Relaxed structures from a DFT study of Ti at the coincidence interface of Cu(111) with Al-terminated α-Al2O3(0001)

They can include metastable forms and reference structures, such as a clean host or a free molecule. Learned potentials proposed many of the starting structures, and made any amorphous part.

A slab (Al32Cu94O48Ti, net moment 0.8 μB), relaxed in r2SCAN with the first 29 atoms held:
175
Lattice="8.8491 2.1896 0 -6.3208 6.5688 0 0 0 36.88" pbc="T T F"
O 0.33 1.472 13.375
O -2.054 2.278 13.415
O 4.767 2.576 13.393
O 2.378 3.343 13.393
O -0.175 3.919 13.4
O -2.837 4.761 13.4
O 4.237 5.027 13.393
O -5.208 5.547 13.375
O 1.584 5.838 13.415
O -0.777 6.645 13.4
O -3.318 7.209 13.415
O 1.09 8.306 13.375
Al 1.89 1.812 13.943
Al 6.336 2.918 13.943
Al -1.263 5.108 13.944
Al 3.155 6.215 13.943
Cu -2.489 2.88 16.008
Cu 0.013 2.957 16.011
Cu -3.764 5.079 16.011
Cu 1.28 5.161 16.008
Cu -2.579 7.284 16.008
Cu -0.038 7.289 16.011
Cu 1.235 0.764 16.216
Cu 2.517 2.939 16.158
Cu 5.047 2.898 16.158
Cu 7.571 2.875 16.216
Cu 3.818 5.109 16.158
Cu 2.575 7.307 16.216
Cu -1.263 5.108 16.338
Al -3.159 3.283 6.499
Al 1.266 4.379 6.499
Al -6.319 6.568 6.499
Al -1.895 7.663 6.499
O -1.109 1.205 6.764
O 3.316 2.299 6.765
O 0.777 2.815 6.765
O -1.561 3.643 6.766
O 5.201 3.909 6.765
O -4.269 4.488 6.765
O 2.864 4.737 6.765
O 0.155 5.583 6.766
O -2.383 6.099 6.766
O -4.721 6.927 6.765
O 2.041 7.194 6.764
O -0.297 8.021 6.765
Al 1.898 1.824 7.717
Al 6.322 2.919 7.717
Al -1.263 5.108 7.719
Al 3.162 6.203 7.717
Al -0.631 2.554 7.953
Al 3.794 3.648 7.953
Al -3.791 5.838 7.953
Al 0.633 6.933 7.953
O 2.886 0.793 8.973
O 0.511 1.485 8.971
O 7.309 1.888 8.971
O 4.935 2.58 8.974
O 2.298 3.194 8.974
O -0.277 4.077 8.975
O 6.721 4.29 8.973
O -2.649 4.77 8.975
O 4.149 5.171 8.973
O 1.775 5.863 8.973
O -0.863 6.478 8.975
O 3.561 7.573 8.971
Al -3.159 3.284 9.878
Al 1.265 4.378 9.878
Al -6.319 6.568 9.872
Al -1.894 7.663 9.878
Al 1.899 1.825 10.302
Al 6.32 2.919 10.302
Al -1.263 5.108 10.305
Al 3.162 6.201 10.302
O -0.982 1.035 11.193
O 3.445 2.126 11.203
O 0.86 3.013 11.195
O -1.775 3.618 11.204
O 5.287 4.108 11.203
O -4.139 4.317 11.195
O 2.65 4.712 11.203
O 0.284 5.409 11.204
O -2.297 6.297 11.204
O -4.931 6.902 11.193
O 2.124 7.388 11.193
O -0.51 7.994 11.195
Al -0.633 2.554 12.204
Al 3.794 3.648 12.213
Al -3.79 5.84 12.204
Al 0.634 6.931 12.204
Al -6.319 6.568 12.437
Al 4.433 1.099 12.451
Al 1.267 4.37 12.451
Al 5.683 5.476 12.451
Cu -1.25 2.211 18.144
Cu -3.775 6.537 18.143
Cu 1.235 6.56 18.145
Cu 1.249 2.202 18.183
Cu 3.777 2.178 18.157
Cu 6.315 2.161 18.184
Cu -2.557 4.337 18.184
Cu 0.047 4.368 18.185
Cu 2.532 4.39 18.157
Cu 5.072 4.363 18.158
Cu -1.281 6.607 18.186
Cu 3.815 6.569 18.185
Cu 2.528 8.754 18.233
Cu 2.521 1.438 20.214
Cu -0.002 1.456 20.243
Cu 5.048 1.459 20.241
Cu -1.262 3.643 20.227
Cu 1.276 3.639 20.241
Cu 3.792 3.636 20.216
Cu 6.329 3.637 20.214
Cu -5.051 5.823 20.244
Cu -2.528 5.819 20.226
Cu -0.011 5.827 20.228
Cu 2.521 5.833 20.215
Cu 5.051 5.816 20.24
Cu 1.256 8.011 20.243
Cu 1.258 0.712 22.301
Cu -2.531 2.905 22.291
Cu -0.002 2.91 22.293
Cu 2.53 2.901 22.287
Cu 5.055 2.91 22.291
Cu 7.581 2.904 22.296
Cu -3.794 5.089 22.301
Cu -1.273 5.091 22.312
Cu 1.256 5.098 22.293
Cu 3.783 5.091 22.283
Cu -2.537 7.278 22.286
Cu -0.012 7.279 22.297
Cu 2.522 7.279 22.298
Cu -1.262 2.179 24.349
Cu 1.258 2.17 24.348
Cu 3.788 2.169 24.347
Cu 2.519 4.359 24.349
Cu 5.049 4.368 24.349
Cu 6.312 2.164 24.352
Cu -2.541 4.355 24.387
Cu -0.009 4.358 24.369
Cu -3.802 6.543 24.364
Cu -1.286 6.549 24.368
Cu 1.255 6.549 24.365
Cu 3.785 6.537 24.356
Cu 2.514 8.736 24.362
Cu 2.523 1.43 26.402
Cu 5.035 1.426 26.425
Cu -0.005 1.452 26.43
Cu 1.243 3.611 26.429
Cu 3.796 3.637 26.393
Cu 6.341 3.64 26.372
Cu -5.075 5.784 26.395
Cu -0.027 5.825 26.403
Cu 2.53 5.798 26.425
Cu 1.249 7.994 26.433
Cu -1.255 3.63 26.467
Cu -2.557 5.825 26.458
Cu 5.036 5.802 26.459
Cu 1.261 0.604 28.401
Cu 2.571 2.906 28.39
Cu 5.143 2.894 28.363
Cu 1.194 5.175 28.405
Cu 7.633 2.829 28.472
Cu -2.556 2.928 28.481
Cu -3.799 5.061 28.5
Cu -1.313 5.133 28.5
Cu 2.533 7.247 28.483
Cu -0.038 7.272 28.505
Cu 3.752 5.058 28.625
Cu -2.565 7.316 28.61
Ti 0.012 2.881 28.801
Cu 6.336 3.618 30.303
Cu 1.901 1.691 30.377
Cu 3.982 2.95 30.381
Cu 1.865 4.112 30.374

A slab (Al32Cu94O48Ti, net moment 1.4 μB), relaxed in r2SCAN with the first 29 atoms held:
175
Lattice="8.8491 2.1896 0 -6.3208 6.5688 0 0 0 36.88" pbc="T T F"
O 0.33 1.472 13.375
O -2.054 2.278 13.415
O 4.767 2.576 13.393
O 2.378 3.343 13.393
O -0.175 3.919 13.4
O -2.837 4.761 13.4
O 4.237 5.027 13.393
O -5.208 5.547 13.375
O 1.584 5.838 13.415
O -0.777 6.645 13.4
O -3.318 7.209 13.415
O 1.09 8.306 13.375
Al 1.89 1.812 13.943
Al 6.336 2.918 13.943
Al -1.263 5.108 13.944
Al 3.155 6.215 13.943
Cu -2.489 2.88 16.008
Cu 0.013 2.957 16.011
Cu -3.764 5.079 16.011
Cu 1.28 5.161 16.008
Cu -2.579 7.284 16.008
Cu -0.038 7.289 16.011
Cu 1.235 0.764 16.216
Cu 2.517 2.939 16.158
Cu 5.047 2.898 16.158
Cu 7.571 2.875 16.216
Cu 3.818 5.109 16.158
Cu 2.575 7.307 16.216
Cu -1.263 5.108 16.338
Ti 0.617 6.863 5.331
Al 1.32 4.293 6.174
Al 0.04 0.054 6.309
Al 4.344 1.11 6.347
Al 5.683 5.472 6.546
O 3.291 2.324 6.741
O -1.552 3.658 6.743
O 5.204 3.885 6.742
O -4.297 4.494 6.742
O -4.704 6.934 6.744
O -0.321 7.951 6.744
O -1.111 1.175 6.769
O 0.771 2.821 6.762
O 2.822 4.749 6.796
O 0.253 5.578 6.772
O -2.347 6.105 6.758
O 1.985 7.254 6.774
Al 1.887 1.834 7.732
Al 6.325 2.926 7.736
Al -1.258 5.101 7.737
Al 3.159 6.193 7.74
Al -0.62 2.559 7.951
Al 3.778 3.649 7.958
Al -3.797 5.845 7.953
Al 0.643 6.927 8.181
O 4.94 2.558 8.935
O -2.655 4.765 8.949
O 3.54 7.577 8.939
O 2.885 0.791 8.955
O 0.509 1.489 8.963
O 7.304 1.905 8.988
O 2.303 3.187 8.98
O -0.27 4.094 8.956
O 6.717 4.299 8.95
O 4.159 5.172 8.957
O 1.793 5.86 9.006
O -0.876 6.471 8.983
Al 0.016 0.013 9.895
Al 4.407 1.1 9.9
Al -3.158 3.285 9.894
Al 1.268 4.357 9.9
Al 1.899 1.828 10.323
Al 6.318 2.925 10.338
Al -1.265 5.101 10.34
Al 3.168 6.2 10.342
O -0.977 1.041 11.185
O 3.45 2.128 11.192
O 0.853 3.014 11.188
O -1.777 3.608 11.192
O 5.278 4.112 11.189
O -4.13 4.324 11.183
O 2.652 4.704 11.199
O 0.289 5.412 11.194
O -2.304 6.299 11.193
O -4.929 6.897 11.181
O 2.121 7.395 11.184
O -0.512 7.988 11.182
Al -0.633 2.553 12.234
Al 3.792 3.648 12.243
Al -3.789 5.843 12.233
Al 0.635 6.93 12.234
Al 0.001 0 12.458
Al 4.433 1.099 12.472
Al 1.267 4.37 12.472
Al 5.682 5.476 12.472
Cu -1.249 2.211 18.148
Cu -3.776 6.538 18.148
Cu 1.235 6.561 18.147
Cu 1.248 2.201 18.192
Cu 3.779 2.178 18.161
Cu 6.316 2.16 18.191
Cu -2.558 4.336 18.188
Cu 0.046 4.367 18.189
Cu 2.532 4.389 18.162
Cu 5.069 4.363 18.162
Cu -1.281 6.605 18.192
Cu 3.816 6.57 18.192
Cu 2.529 8.753 18.234
Cu 2.522 1.439 20.217
Cu -0.003 1.454 20.249
Cu 5.048 1.456 20.247
Cu -1.262 3.642 20.23
Cu 1.275 3.638 20.247
Cu 3.792 3.636 20.225
Cu 6.329 3.636 20.216
Cu -5.052 5.822 20.25
Cu -2.53 5.817 20.229
Cu -0.008 5.826 20.232
Cu 2.52 5.833 20.22
Cu 5.048 5.813 20.247
Cu 1.257 8.009 20.249
Cu 1.26 0.714 22.302
Cu -2.532 2.901 22.293
Cu -0.005 2.91 22.297
Cu 2.527 2.901 22.295
Cu 5.055 2.909 22.293
Cu 7.578 2.903 22.302
Cu -3.796 5.087 22.305
Cu -1.272 5.092 22.312
Cu 1.256 5.096 22.301
Cu 3.778 5.091 22.298
Cu -2.537 7.277 22.29
Cu -0.01 7.277 22.302
Cu 2.521 7.279 22.309
Cu 3.789 2.168 24.345
Cu -1.269 2.175 24.358
Cu 1.254 2.174 24.354
Cu 6.31 2.165 24.357
Cu -2.541 4.355 24.375
Cu -0.009 4.361 24.375
Cu 2.515 4.359 24.369
Cu 5.043 4.364 24.355
Cu -3.801 6.544 24.364
Cu -1.278 6.549 24.375
Cu 1.253 6.55 24.379
Cu 3.782 6.544 24.372
Cu 2.518 8.741 24.365
Cu -0.01 1.439 26.424
Cu 2.52 1.433 26.398
Cu 5.041 1.43 26.426
Cu -1.274 3.619 26.433
Cu 1.243 3.615 26.433
Cu 3.781 3.617 26.414
Cu 6.311 3.625 26.391
Cu -5.07 5.808 26.42
Cu -2.543 5.81 26.436
Cu -0.008 5.813 26.435
Cu 2.52 5.801 26.441
Cu 5.039 5.809 26.443
Cu 1.254 8.009 26.43
Cu 2.473 2.899 28.45
Cu 5.074 2.864 28.426
Cu 1.221 0.673 28.453
Cu -2.53 2.932 28.465
Cu -0.027 2.877 28.529
Cu 7.59 2.878 28.484
Cu -3.807 5.099 28.498
Cu -1.265 5.085 28.473
Cu 1.252 5.077 28.489
Cu 3.789 5.088 28.522
Cu -2.532 7.255 28.493
Cu 0.004 7.258 28.481
Cu 2.518 7.258 28.472
Cu 2.446 1.448 30.333
Cu 6.236 3.676 30.328
Cu 3.827 3.432 30.358

A slab (Al32Cu94O48Ti, net moment 2 μB), relaxed in r2SCAN with the first 29 atoms held:
175
Lattice="8.8491 2.1896 0 -6.3208 6.5688 0 0 0 36.88" pbc="T T F"
O 0.33 1.472 13.375
O -2.054 2.278 13.415
O 4.767 2.576 13.393
O 2.378 3.343 13.393
O -0.175 3.919 13.4
O -2.837 4.761 13.4
O 4.237 5.027 13.393
O -5.208 5.547 13.375
O 1.584 5.838 13.415
O -0.777 6.645 13.4
O -3.318 7.209 13.415
O 1.09 8.306 13.375
Al 1.89 1.812 13.943
Al 6.336 2.918 13.943
Al -1.263 5.108 13.944
Al 3.155 6.215 13.943
Cu -2.489 2.88 16.008
Cu 0.013 2.957 16.011
Cu -3.764 5.079 16.011
Cu 1.28 5.161 16.008
Cu -2.579 7.284 16.008
Cu -0.038 7.289 16.011
Cu 1.235 0.764 16.216
Cu 2.517 2.939 16.158
Cu 5.047 2.898 16.158
Cu 7.571 2.875 16.216
Cu 3.818 5.109 16.158
Cu 2.575 7.307 16.216
Cu -1.263 5.108 16.338
Al -3.159 3.283 6.5
Al 1.266 4.379 6.5
Al -6.319 6.568 6.5
Al -1.895 7.663 6.5
O -1.109 1.205 6.765
O 3.316 2.299 6.766
O 0.777 2.815 6.766
O -1.56 3.643 6.767
O 5.201 3.909 6.766
O -4.268 4.489 6.766
O 2.864 4.737 6.766
O 0.155 5.583 6.767
O -2.383 6.099 6.767
O -4.721 6.927 6.765
O 2.041 7.194 6.765
O -0.297 8.021 6.766
Al 1.898 1.824 7.717
Al 6.322 2.919 7.717
Al -1.263 5.108 7.719
Al 3.162 6.203 7.717
Al -0.631 2.554 7.954
Al 3.794 3.649 7.954
Al -3.791 5.838 7.954
Al 0.633 6.933 7.954
O 2.886 0.793 8.974
O 0.511 1.485 8.971
O 7.309 1.888 8.971
O 4.935 2.58 8.974
O 2.298 3.195 8.974
O -0.276 4.077 8.975
O 6.721 4.29 8.973
O -2.649 4.77 8.975
O 4.149 5.171 8.974
O 1.775 5.863 8.974
O -0.863 6.478 8.975
O 3.561 7.573 8.971
Al -3.159 3.284 9.879
Al 1.265 4.378 9.878
Al -6.319 6.568 9.872
Al -1.894 7.663 9.879
Al 1.899 1.825 10.303
Al 6.32 2.919 10.303
Al -1.263 5.108 10.305
Al 3.162 6.201 10.303
O -0.982 1.035 11.194
O 3.445 2.126 11.203
O 0.86 3.013 11.196
O -1.775 3.618 11.204
O 5.287 4.108 11.203
O -4.139 4.317 11.195
O 2.65 4.712 11.203
O 0.284 5.409 11.204
O -2.297 6.297 11.204
O -4.931 6.902 11.194
O 2.124 7.388 11.194
O -0.51 7.995 11.196
Al -0.633 2.554 12.204
Al 3.794 3.649 12.213
Al -3.79 5.84 12.204
Al 0.634 6.931 12.204
Al -6.319 6.568 12.437
Al 4.433 1.099 12.451
Al 1.267 4.37 12.451
Al 5.683 5.476 12.451
Cu -1.251 2.211 18.145
Cu -3.776 6.538 18.141
Cu 1.236 6.562 18.143
Cu 1.247 2.202 18.182
Cu 3.776 2.177 18.159
Cu 6.315 2.162 18.185
Cu -2.558 4.337 18.184
Cu 0.046 4.367 18.185
Cu 2.531 4.392 18.158
Cu 5.071 4.362 18.159
Cu -1.281 6.608 18.185
Cu 3.816 6.569 18.183
Cu 2.528 8.754 18.235
Cu 2.517 1.438 20.211
Cu -0.004 1.456 20.247
Cu 5.047 1.458 20.244
Cu -1.262 3.642 20.225
Cu 1.274 3.637 20.24
Cu 3.791 3.636 20.219
Cu 6.328 3.635 20.218
Cu -5.051 5.822 20.244
Cu -2.529 5.82 20.222
Cu -0.009 5.83 20.224
Cu 2.522 5.835 20.215
Cu 5.049 5.813 20.24
Cu 1.255 8.012 20.247
Cu 1.254 0.711 22.303
Cu -2.53 2.9 22.291
Cu -0.007 2.91 22.296
Cu 2.524 2.897 22.287
Cu 5.052 2.907 22.297
Cu 7.579 2.903 22.309
Cu -3.794 5.087 22.294
Cu -1.27 5.095 22.298
Cu 1.257 5.1 22.285
Cu 3.784 5.09 22.289
Cu -2.544 7.279 22.283
Cu -0.012 7.282 22.303
Cu 2.522 7.283 22.303
Cu 3.78 2.166 24.35
Cu 2.516 4.357 24.341
Cu -1.269 2.174 24.371
Cu 1.249 2.166 24.351
Cu 6.31 2.168 24.373
Cu -2.53 4.357 24.361
Cu -0.008 4.366 24.356
Cu 5.05 4.357 24.355
Cu -3.809 6.536 24.36
Cu 3.788 6.545 24.352
Cu -1.294 6.557 24.357
Cu 1.251 6.558 24.365
Cu 2.514 8.736 24.386
Cu -0.013 1.439 26.446
Cu 2.51 1.418 26.395
Cu 5.032 1.436 26.431
Cu -1.257 3.628 26.441
Cu 1.247 3.616 26.394
Cu 3.78 3.621 26.403
Cu 6.322 3.627 26.427
Cu -5.076 5.787 26.434
Cu -2.554 5.807 26.436
Cu -0.041 5.835 26.388
Cu 2.517 5.813 26.393
Cu 5.06 5.807 26.402
Cu 1.245 8.008 26.468
Cu 1.231 0.629 28.449
Cu 2.499 2.872 28.413
Cu 1.197 5.117 28.38
Cu 3.784 5.121 28.438
Cu -2.51 2.909 28.477
Cu 5.096 2.867 28.453
Cu 7.595 2.901 28.544
Cu -3.801 5.057 28.504
Cu -1.283 5.091 28.485
Cu -2.558 7.241 28.5
Cu 2.491 7.242 28.53
Cu -0.031 7.269 28.519
Cu -0.011 2.911 28.565
Cu 1.378 2.014 30.389
Cu 3.796 2.251 30.414
Cu 5.014 4.329 30.358
Ti 2.354 4.435 30.482

A slab (Al32Cu95O48Ti, net moment 1 μB), relaxed in r2SCAN with the first 29 atoms held:
176
Lattice="8.8491 2.1896 0 -6.3208 6.5688 0 0 0 36.88" pbc="T T F"
O 0.33 1.472 13.375
O -2.054 2.278 13.415
O 4.767 2.576 13.393
O 2.378 3.343 13.393
O -0.175 3.919 13.4
O -2.837 4.761 13.4
O 4.237 5.027 13.393
O -5.208 5.547 13.375
O 1.584 5.838 13.415
O -0.777 6.645 13.4
O -3.318 7.209 13.415
O 1.09 8.306 13.375
Al 1.89 1.812 13.943
Al 6.336 2.918 13.943
Al -1.263 5.108 13.944
Al 3.155 6.215 13.943
Cu -2.489 2.88 16.008
Cu 0.013 2.957 16.011
Cu -3.764 5.079 16.011
Cu 1.28 5.161 16.008
Cu -2.579 7.284 16.008
Cu -0.038 7.289 16.011
Cu 1.235 0.764 16.216
Cu 2.517 2.939 16.158
Cu 5.047 2.898 16.158
Cu 7.571 2.875 16.216
Cu 3.818 5.109 16.158
Cu 2.575 7.307 16.216
Cu -1.263 5.108 16.338
O -2.506 3.787 4.708
Ti -1.332 5.12 5.088
Al 5.228 5.413 5.888
Al 1.29 4.262 6.087
Al 4.411 1.116 6.227
Al 8.794 2.233 6.543
O -0.018 5.343 6.577
O 3.309 2.293 6.715
O 5.197 3.966 6.727
O 2.826 4.749 6.673
O -2.314 6.026 6.682
O -4.742 6.923 6.749
O -1.133 1.32 6.792
O -4.281 4.47 6.79
O 1.973 7.208 6.758
O -0.353 7.998 6.822
O 0.704 2.869 6.88
Al 1.921 1.826 7.716
Al 6.275 2.979 7.709
Al 3.114 6.184 7.713
Al 3.773 3.658 7.943
Al -1.236 5.215 7.903
Al -3.836 5.809 7.953
Al 0.648 7.031 8.035
Al -0.551 2.47 8.161
O 2.926 0.765 8.912
O 6.715 4.337 8.947
O -2.645 4.75 8.898
O 1.723 5.847 8.915
O 0.566 1.43 9.013
O 7.328 1.955 8.962
O 4.936 2.612 8.958
O 2.299 3.179 8.96
O -0.311 4.078 8.961
O 4.109 5.173 8.956
O -0.825 6.513 8.996
O 3.527 7.564 8.952
Al 4.419 1.127 9.897
Al 1.282 4.372 9.894
Al 5.659 5.476 9.884
Al 2.54 8.733 9.943
Al 1.906 1.819 10.347
Al 6.317 2.929 10.344
Al 3.166 6.194 10.33
Al -1.263 5.106 10.431
O -0.974 1.04 11.183
O 3.453 2.131 11.185
O 0.846 3.018 11.168
O -1.783 3.602 11.19
O 5.274 4.119 11.183
O -4.127 4.329 11.163
O 2.646 4.704 11.181
O 0.301 5.413 11.191
O -2.313 6.309 11.183
O -4.923 6.887 11.191
O 2.115 7.382 11.176
O -0.509 7.99 11.177
Al -0.635 2.55 12.256
Al 3.794 3.651 12.257
Al -3.792 5.842 12.256
Al 0.637 6.933 12.255
Al 4.433 1.103 12.485
Al 1.269 4.369 12.484
Al 5.68 5.474 12.481
Al -6.319 6.568 12.48
Cu -1.25 2.21 18.151
Cu 1.246 2.201 18.198
Cu 3.78 2.177 18.164
Cu 6.316 2.159 18.198
Cu -2.557 4.336 18.192
Cu 0.046 4.367 18.193
Cu 2.531 4.387 18.165
Cu 5.068 4.363 18.166
Cu -3.776 6.537 18.15
Cu -1.28 6.604 18.195
Cu 1.235 6.561 18.151
Cu 3.816 6.57 18.198
Cu 2.528 8.752 18.236
Cu 2.522 1.436 20.219
Cu -1.262 3.639 20.233
Cu 3.79 3.635 20.232
Cu 6.328 3.635 20.221
Cu -2.53 5.818 20.233
Cu -0.008 5.826 20.235
Cu 2.52 5.832 20.221
Cu -0.005 1.452 20.256
Cu 5.046 1.455 20.252
Cu 1.274 3.637 20.251
Cu -5.052 5.823 20.255
Cu 5.049 5.812 20.25
Cu 1.257 8.009 20.255
Cu 1.258 0.712 22.311
Cu -2.531 2.898 22.299
Cu -0.006 2.907 22.304
Cu 2.525 2.894 22.3
Cu 5.053 2.906 22.301
Cu 7.576 2.901 22.312
Cu -3.795 5.086 22.305
Cu -1.272 5.09 22.311
Cu 1.256 5.096 22.301
Cu 3.779 5.091 22.299
Cu -2.54 7.275 22.3
Cu -0.012 7.277 22.305
Cu 2.521 7.277 22.311
Cu -1.269 2.169 24.372
Cu 1.249 2.169 24.368
Cu 3.785 2.166 24.359
Cu 6.308 2.162 24.368
Cu -2.538 4.352 24.374
Cu -0.01 4.359 24.374
Cu 2.514 4.353 24.36
Cu 5.043 4.36 24.36
Cu -3.806 6.539 24.373
Cu -1.281 6.545 24.374
Cu 3.785 6.546 24.369
Cu 1.248 6.551 24.374
Cu 2.517 8.735 24.376
Cu -0.011 1.426 26.447
Cu 2.515 1.429 26.408
Cu 5.045 1.423 26.434
Cu -1.271 3.614 26.436
Cu 1.244 3.616 26.434
Cu 3.778 3.617 26.421
Cu 6.305 3.617 26.409
Cu -5.075 5.805 26.447
Cu -2.55 5.802 26.434
Cu -0.015 5.815 26.434
Cu 2.514 5.806 26.409
Cu 5.044 5.812 26.436
Cu 1.251 8.001 26.447
Cu 1.237 0.686 28.505
Cu 5.049 2.839 28.457
Cu -2.527 2.913 28.474
Cu -0.034 2.872 28.525
Cu 2.472 2.899 28.459
Cu 7.583 2.876 28.505
Cu -3.807 5.095 28.523
Cu -1.28 5.073 28.474
Cu 1.214 5.072 28.47
Cu 3.812 5.1 28.458
Cu -2.526 7.233 28.473
Cu 0.005 7.252 28.524
Cu 2.514 7.274 28.507
Cu 2.593 1.485 30.348
Cu 6.211 3.651 30.347
Cu 2.522 5.692 30.346
Cu 3.779 3.609 30.388

A slab (Al32Cu95O48Ti, net moment 1.4 μB), relaxed in r2SCAN with the first 29 atoms held:
176
Lattice="8.8491 2.1896 0 -6.3208 6.5688 0 0 0 36.88" pbc="T T F"
O 0.33 1.472 13.375
O -2.054 2.278 13.415
O 4.767 2.576 13.393
O 2.378 3.343 13.393
O -0.175 3.919 13.4
O -2.837 4.761 13.4
O 4.237 5.027 13.393
O -5.208 5.547 13.375
O 1.584 5.838 13.415
O -0.777 6.645 13.4
O -3.318 7.209 13.415
O 1.09 8.306 13.375
Al 1.89 1.812 13.943
Al 6.336 2.918 13.943
Al -1.263 5.108 13.944
Al 3.155 6.215 13.943
Cu -2.489 2.88 16.008
Cu 0.013 2.957 16.011
Cu -3.764 5.079 16.011
Cu 1.28 5.161 16.008
Cu -2.579 7.284 16.008
Cu -0.038 7.289 16.011
Cu 1.235 0.764 16.216
Cu 2.517 2.939 16.158
Cu 5.047 2.898 16.158
Cu 7.571 2.875 16.216
Cu 3.818 5.109 16.158
Cu 2.575 7.307 16.216
Cu -1.263 5.108 16.338
Ti -0.628 2.483 5.332
Al 2.584 8.67 6.173
Al 1.302 4.434 6.292
Al 5.611 5.49 6.365
Al -1.904 7.661 6.545
O 3.286 2.304 6.743
O -1.582 3.573 6.743
O -4.298 4.514 6.739
O 2.875 4.742 6.747
O -2.382 6.074 6.743
O -0.29 8.036 6.743
O -1.013 1.199 6.766
O 0.722 2.879 6.782
O 5.236 3.913 6.755
O 0.155 5.554 6.773
O -4.764 6.939 6.797
O 2.034 7.199 6.761
Al 1.894 1.814 7.741
Al 6.327 2.911 7.734
Al -1.259 5.116 7.737
Al 3.148 6.212 7.732
Al 3.785 3.654 7.953
Al -3.808 5.839 7.958
Al 0.644 6.937 7.951
Al -0.621 2.55 8.181
O 4.929 2.575 8.949
O 2.277 3.197 8.946
O -2.645 4.746 8.933
O 2.896 0.792 8.957
O 0.529 1.482 9.004
O 7.315 1.904 8.951
O -0.283 4.094 8.994
O 6.708 4.283 8.979
O 4.149 5.169 8.954
O 1.773 5.867 8.968
O -0.868 6.487 8.953
O 3.567 7.564 8.977
Al 4.427 1.095 9.894
Al 1.28 4.391 9.901
Al 5.67 5.479 9.9
Al 2.532 8.736 9.894
Al 1.904 1.825 10.343
Al 6.317 2.911 10.338
Al -1.264 5.114 10.341
Al 3.162 6.204 10.323
O -0.977 1.037 11.183
O 3.454 2.132 11.191
O 0.856 3.02 11.187
O -1.778 3.612 11.19
O 5.28 4.109 11.192
O -4.134 4.319 11.185
O 2.653 4.707 11.191
O 0.289 5.415 11.197
O -2.306 6.301 11.19
O -4.929 6.894 11.19
O 2.118 7.39 11.186
O -0.511 7.984 11.184
Al -0.634 2.554 12.234
Al 3.794 3.65 12.242
Al -3.791 5.84 12.234
Al 0.636 6.929 12.234
Al 4.433 1.099 12.472
Al 1.266 4.37 12.472
Al 5.682 5.476 12.472
Al -6.319 6.568 12.457
Cu -1.25 2.211 18.147
Cu -3.776 6.538 18.146
Cu 1.235 6.562 18.147
Cu 1.247 2.202 18.192
Cu 3.779 2.178 18.161
Cu 6.316 2.161 18.192
Cu -2.557 4.337 18.188
Cu 0.047 4.368 18.189
Cu 2.532 4.39 18.162
Cu 5.069 4.363 18.163
Cu -1.28 6.606 18.191
Cu 3.816 6.571 18.193
Cu 2.529 8.754 18.235
Cu 2.522 1.438 20.216
Cu 5.046 1.458 20.248
Cu -1.262 3.642 20.229
Cu 1.275 3.639 20.247
Cu 3.791 3.637 20.227
Cu 6.329 3.638 20.218
Cu -2.529 5.821 20.229
Cu -0.008 5.828 20.23
Cu 2.521 5.834 20.217
Cu 5.05 5.815 20.246
Cu -0.004 1.455 20.251
Cu -5.051 5.824 20.25
Cu 1.257 8.011 20.25
Cu 1.259 0.715 22.307
Cu -2.53 2.902 22.295
Cu -0.005 2.911 22.3
Cu 2.525 2.898 22.295
Cu 5.054 2.909 22.297
Cu 7.578 2.905 22.307
Cu -3.794 5.09 22.301
Cu -1.271 5.094 22.307
Cu 1.257 5.099 22.297
Cu 3.78 5.094 22.295
Cu -2.539 7.279 22.296
Cu -0.012 7.281 22.3
Cu 2.522 7.281 22.306
Cu -1.268 2.174 24.368
Cu 1.251 2.174 24.363
Cu 3.786 2.17 24.355
Cu 6.309 2.167 24.364
Cu -2.537 4.357 24.37
Cu -0.009 4.364 24.37
Cu 2.516 4.358 24.356
Cu 5.044 4.365 24.356
Cu -3.805 6.543 24.369
Cu -1.28 6.55 24.37
Cu 1.249 6.556 24.369
Cu 3.786 6.551 24.364
Cu 2.518 8.74 24.372
Cu -0.009 1.432 26.442
Cu 2.516 1.435 26.404
Cu 5.047 1.429 26.43
Cu -1.27 3.62 26.432
Cu 1.246 3.622 26.43
Cu 3.78 3.623 26.416
Cu 6.307 3.623 26.405
Cu -5.074 5.811 26.442
Cu -2.548 5.808 26.43
Cu -0.014 5.821 26.43
Cu 2.515 5.812 26.405
Cu 5.046 5.818 26.431
Cu 1.252 8.007 26.443
Cu 1.239 0.693 28.501
Cu 5.051 2.846 28.453
Cu -2.525 2.92 28.47
Cu -0.032 2.879 28.521
Cu 2.474 2.906 28.454
Cu 7.585 2.883 28.501
Cu -3.806 5.102 28.519
Cu -1.278 5.08 28.47
Cu 1.215 5.079 28.465
Cu 3.814 5.106 28.454
Cu -2.524 7.24 28.468
Cu 0.007 7.259 28.52
Cu 2.515 7.281 28.503
Cu 2.596 1.492 30.343
Cu 6.213 3.658 30.343
Cu 2.523 5.699 30.342
Cu 3.781 3.616 30.384
